Relaxed structures: bilayer CuTe2Br

The layers stand free in vacuum.

One layer alone (2 Br, 2 Cu and 4 Te atoms), relaxed in r2SCAN+rVV10:
8
Lattice="5.0605 0.0094 0 0.0153 8.2917 0 0 0 22.68" pbc="T T F"
Br 2.039 1.493 12.578
Te 5.036 4.365 12.924
Te 4.118 6.921 12.924
Cu 0.764 0.056 14.093
Cu 3.314 2.93 14.094
Te 1.588 4.362 15.26
Te 2.506 6.916 15.26
Br 4.57 1.498 15.621
